Relaxed surfaces of Y2Mo3O12 (Pba2)

Miller indices refer to the conventional cell with roughly a = 10.3 Å, b = 10.4 Å, c = 10.6 Å. A slab's termination, or an adsorbate's site, needn't be the most stable one. Unless it was free, the lattice is the bulk crystal's, which may come from another functional.

A (001) slab (12 Mo, 48 O and 8 Y atoms), relaxed in r2SCAN with the first 20 atoms held:
68
Lattice="10.3172 0 0 0 10.3511 0 0 0 26.3442" pbc="T T F"
O 6.906 1.472 12.098
O 1.747 3.703 12.098
O 8.57 6.648 12.098
O 3.411 8.879 12.098
O 3.278 1.296 12.167
O 8.436 3.879 12.167
O 1.881 6.472 12.167
O 7.04 9.055 12.167
Mo 2.498 2.521 13.165
Mo 7.656 2.654 13.165
Mo 2.661 7.697 13.165
Mo 7.819 7.83 13.165
O 1.258 1.769 14.159
O 8.824 1.871 14.227
O 3.665 3.305 14.227
O 6.416 3.407 14.159
O 3.901 6.944 14.159
O 6.652 7.046 14.227
O 1.494 8.481 14.227
O 9.059 8.582 14.159
O 10.191 2.033 7.604
O 5.032 3.142 7.604
O 5.285 7.209 7.604
O 0.126 8.318 7.604
Mo 0.027 2.112 9.281
Mo 5.186 3.064 9.281
Mo 5.132 7.287 9.281
Mo 10.29 8.239 9.281
O 1.623 1.438 9.732
O 6.781 3.738 9.732
O 3.536 6.613 9.732
O 8.695 8.913 9.732
O 5.15 1.287 9.771
O 10.309 3.888 9.771
O 0.008 6.463 9.771
O 5.167 9.064 9.771
O 8.931 1.29 10.001
O 3.772 3.885 10.001
O 6.545 6.466 10.001
O 1.386 9.061 10.001
Y 7.078 0.022 10.401
Y 1.919 5.153 10.401
Y 8.398 5.198 10.401
Y 3.239 10.329 10.401
Y 10.272 1.925 15.93
Y 5.113 3.25 15.93
Y 5.204 7.101 15.93
Y 0.045 8.426 15.93
O 3.882 1.371 16.37
O 9.041 3.805 16.37
O 1.276 6.546 16.37
O 6.435 8.98 16.37
O 9.033 0.01 16.556
O 6.6 1.65 16.556
O 1.442 3.526 16.556
O 3.875 5.166 16.556
O 6.443 5.185 16.556
O 8.876 6.825 16.556
O 3.717 8.701 16.556
O 1.284 10.341 16.556
Mo 7.259 0.059 17.05
Mo 2.101 5.117 17.05
Mo 8.216 5.234 17.05
Mo 3.058 10.292 17.05
O 3.132 0.047 18.731
O 8.291 5.129 18.731
O 2.026 5.222 18.731
O 7.185 10.304 18.731

A (110) slab (24 Mo, 96 O and 16 Y atoms), relaxed in r2SCAN with the first 78 atoms held:
136
Lattice="10.6021 0 0 0 14.6147 0 0 0 32.6678" pbc="T T F"
O 9.608 8.679 12.263
O 9.538 1.341 12.482
O 3.24 5.957 12.604
Mo 0.003 7.261 12.576
O 3.088 9.258 12.683
O 3.088 12.593 12.677
O 3.24 1.278 12.756
Mo 0.003 14.589 12.785
O 9.538 5.894 12.878
O 9.608 13.171 13.097
O 7.335 9.944 13.564
O 7.335 2.731 13.658
Y 7.824 5.014 14.025
O 5.532 5.094 14.005
O 1.066 7.53 13.955
Mo 3.786 5.199 14.09
Y 7.824 12.265 14.081
O 7.227 14.528 14.056
O 0.998 0.317 14.194
O 5.532 12.245 14.161
O 3.088 3.609 14.348
Mo 3.786 12.33 14.266
O 7.636 7.251 14.615
O 5.09 8.525 14.743
Mo 6.822 1.445 14.808
Mo 6.822 8.79 14.846
O 9.608 4.027 14.928
Y 2.793 8.585 14.914
Y 2.793 1.377 15.013
O 3.24 10.841 15.019
O 9.538 11.116 14.957
O 5.09 1.547 15.074
O 3.298 6.287 15.439
O 3.298 13.676 15.359
O 0.998 9.4 15.976
O 1.066 2.331 16.071
O 7.636 1.671 16.348
Mo 0.003 3.71 16.345
O 7.227 4.982 16.287
Mo 0.003 10.809 16.323
O 7.636 12.848 16.32
O 7.227 9.537 16.381
O 1.066 12.188 16.596
O 0.998 5.119 16.692
O 3.298 8.232 17.228
O 3.298 0.843 17.309
O 3.24 3.678 17.648
O 5.09 12.972 17.594
O 9.538 3.403 17.71
O 9.608 10.491 17.74
Y 2.793 13.142 17.655
Mo 6.822 5.729 17.822
Y 2.793 5.934 17.754
O 5.09 5.994 17.925
Mo 6.822 13.074 17.86
O 7.636 7.268 18.053
O 3.088 10.91 18.32
Mo 3.786 2.189 18.401
O 5.532 2.274 18.507
O 0.998 14.202 18.473
Y 7.824 2.254 18.587
Mo 3.786 9.32 18.577
Y 7.824 9.505 18.643
O 7.227 14.606 18.611
O 1.066 6.989 18.712
O 5.532 9.425 18.662
O 7.335 11.788 19.009
O 7.335 4.575 19.104
O 9.608 1.348 19.57
O 9.538 8.625 19.789
O 3.24 13.241 19.911
Mo 0.003 14.544 19.883
O 3.088 1.926 19.991
O 3.088 5.261 19.984
Mo 0.003 7.258 20.092
O 3.24 8.562 20.064
O 9.538 13.178 20.186
O 9.608 5.84 20.405
O 0.745 2.052 8.272
O 7.613 5.458 8.99
O 7.298 12.345 8.996
O 1.258 4.62 9.441
Mo 0.494 2.984 9.67
O 3.42 0.709 9.963
O 9.319 2.989 10.088
O 5.088 5.837 10.098
O 3.307 8.111 10.099
O 2.958 10.996 10.314
Y 2.835 5.773 10.403
Mo 6.822 5.826 10.434
Mo 6.909 13.044 10.496
Y 2.922 13.276 10.619
O 7.646 0.027 10.668
O 5.142 13.139 10.662
O 3.533 3.685 10.902
O 1.38 2.233 10.987
O 7.314 7.477 10.994
Mo 3.686 9.533 11.043
O 5.464 9.74 11.102
Mo 3.768 1.955 11.205
O 0.987 6.899 11.177
O 5.546 1.912 11.303
Y 7.792 2.228 11.383
Y 7.66 9.559 11.442
O 0.989 14.062 11.394
O 7.275 4.576 11.696
O 7.567 11.851 11.749
O 7.567 2.668 20.919
O 7.275 9.943 20.972
Y 7.66 4.96 21.225
O 0.989 0.457 21.274
Y 7.792 12.291 21.285
O 5.546 12.607 21.365
O 0.987 7.62 21.491
Mo 3.768 12.564 21.463
O 5.464 4.779 21.566
Mo 3.686 4.986 21.625
O 7.314 7.042 21.674
O 1.38 12.286 21.681
O 3.533 10.834 21.765
Y 2.922 1.243 22.049
O 5.142 1.38 22.006
O 7.646 14.492 22
Mo 6.909 1.475 22.172
Mo 6.822 8.693 22.234
Y 2.835 8.746 22.265
O 2.958 3.523 22.354
O 3.307 6.408 22.569
O 5.088 8.682 22.57
O 9.319 11.53 22.579
O 3.42 13.81 22.705
Mo 0.494 11.535 22.998
O 1.258 9.899 23.227
O 7.298 2.174 23.672
O 7.613 9.061 23.678
O 0.745 12.467 24.396

A (111) slab (24 Mo, 96 O and 16 Y atoms), relaxed in r2SCAN with the first 48 atoms held:
136
Lattice="14.6147 0 0 7.2834 12.8764 0 0 0 27.1049" pbc="T T F"
O 14.63 1.165 11.82
O 7.292 0.512 12.048
Mo 3.573 4.579 12.098
Mo 11.09 4.591 12.08
O 18.289 8.252 12.205
O 10.11 0.374 12.436
Y 5.029 1.016 12.366
Y 12.393 0.984 12.412
O 12.498 5.607 12.359
Mo 16.699 8.973 12.389
O 2.708 0.32 12.514
O 4.952 5.609 12.476
Y 13.313 7.688 12.503
Mo 9.568 8.873 12.534
O 3.88 2.925 12.617
Y 5.907 7.632 12.585
O 11.407 2.966 12.681
O 11.057 7.996 12.844
O 16.779 5.201 12.949
O 9.711 5.311 12.909
O 15.611 7.806 13.223
O 8.223 7.852 13.157
O 16.804 10.459 13.31
O 9.653 10.371 13.438
O 13.373 9.677 13.667
O 5.736 9.489 13.939
O 19.167 12.14 14.047
O 11.954 12.194 13.969
O 5.936 1.927 14.188
O 13.273 1.745 14.329
O 7.371 11.826 14.314
O 7.696 4.19 14.416
Y 16.884 12.335 14.626
O 8.72 1.521 14.655
O 14.909 4.11 14.651
O 13.667 6.791 14.696
Mo 13.108 11.044 14.734
Mo 20.453 11.066 14.703
Y 9.633 12.303 14.672
Y 8.756 6.133 14.76
Y 15.964 6.076 14.842
O 6.44 6.745 14.762
O 1.444 1.454 14.875
Mo 7.354 2.571 15.012
O 18.221 6.504 15.009
O 14.647 11.845 15.006
Mo 14.64 2.452 15.184
O 10.988 5.998 15.475
O 12.828 0.611 7.909
O 11.326 3.009 7.951
O 4.102 3.071 8.038
O 5.518 0.619 8.086
O 13.244 6.816 8.057
O 15.595 8.405 8.249
O 7.219 2.882 8.279
O 5.826 6.458 8.252
O 7.977 8.328 8.393
O 14.439 2.878 8.483
O 15.747 5.518 8.459
Mo 12.785 2.149 8.636
O 8.493 5.513 8.604
Mo 5.585 2.217 8.671
Y 2.055 3.586 8.738
Y 9.374 3.59 8.811
O 10.983 10.536 8.793
O 6.637 10.866 8.759
Mo 14.729 6.939 8.861
Y 16.143 10.361 8.93
O 13.95 10.811 8.934
Mo 7.299 6.78 9.027
Y 8.791 10.207 8.984
O 18.375 10.347 9.176
Mo 12.431 10.701 9.844
Mo 19.963 10.655 9.949
O 16.247 12.407 9.902
O 2.188 1.798 10.074
O 12.388 1.893 10.345
O 8.599 11.958 10.347
O 5.461 2.114 10.445
O 3.136 4.581 10.386
O 10.685 4.555 10.365
O 8.987 2.301 10.579
O 14.414 7.054 10.619
O 7.012 6.828 10.785
O 9.317 9.177 10.825
O 12.584 9.293 10.883
O 15.966 9.457 10.867
O 12.214 12.09 10.9
O 5.867 9.31 10.954
O 19.847 12.025 11.044
Mo 1.537 0.605 11.186
Mo 8.82 0.681 11.227
Mo 5.101 6.495 15.917
Mo 12.57 6.39 16.067
O 8.821 7.983 16.168
O 12.391 10.439 16.222
O 16.732 10.542 16.188
O 15.973 7.832 16.322
O 8.997 10.775 16.338
O 20.229 10.839 16.431
O 3.528 0.085 16.489
O 10.636 0.165 16.514
O 6.968 2.604 16.734
O 5.336 4.974 16.754
O 16.457 5.01 16.789
O 8.773 5.138 16.779
O 14.202 2.405 16.892
O 13.217 5.008 16.921
O 5.133 7.818 17.067
O 12.508 7.713 17.218
Mo 8.87 9.32 17.315
Mo 16.264 9.267 17.297
Mo 3.812 0.222 18.246
Y 12.521 9.689 18.245
O 14.748 9.673 18.165
Y 19.799 9.725 18.244
Mo 10.943 0.234 18.273
O 10.326 9.248 18.313
O 7.385 9.395 18.316
Y 5.753 3.534 18.387
O 17.648 9.076 18.382
Y 13.057 3.453 18.473
Mo 9.179 4.96 18.495
O 4.889 1.602 18.621
Mo 16.573 4.872 18.562
O 12.055 1.571 18.713
O 10.838 4.251 18.683
O 11.928 11.633 18.89
O 18.991 11.597 18.896
O 2.323 0.416 19.032
O 3.589 4.199 18.951
O 9.461 0.456 19.064
O 9.213 6.532 19.15
O 15.088 4.005 19.179
O 7.728 4.111 19.209
O 16.489 6.454 19.183
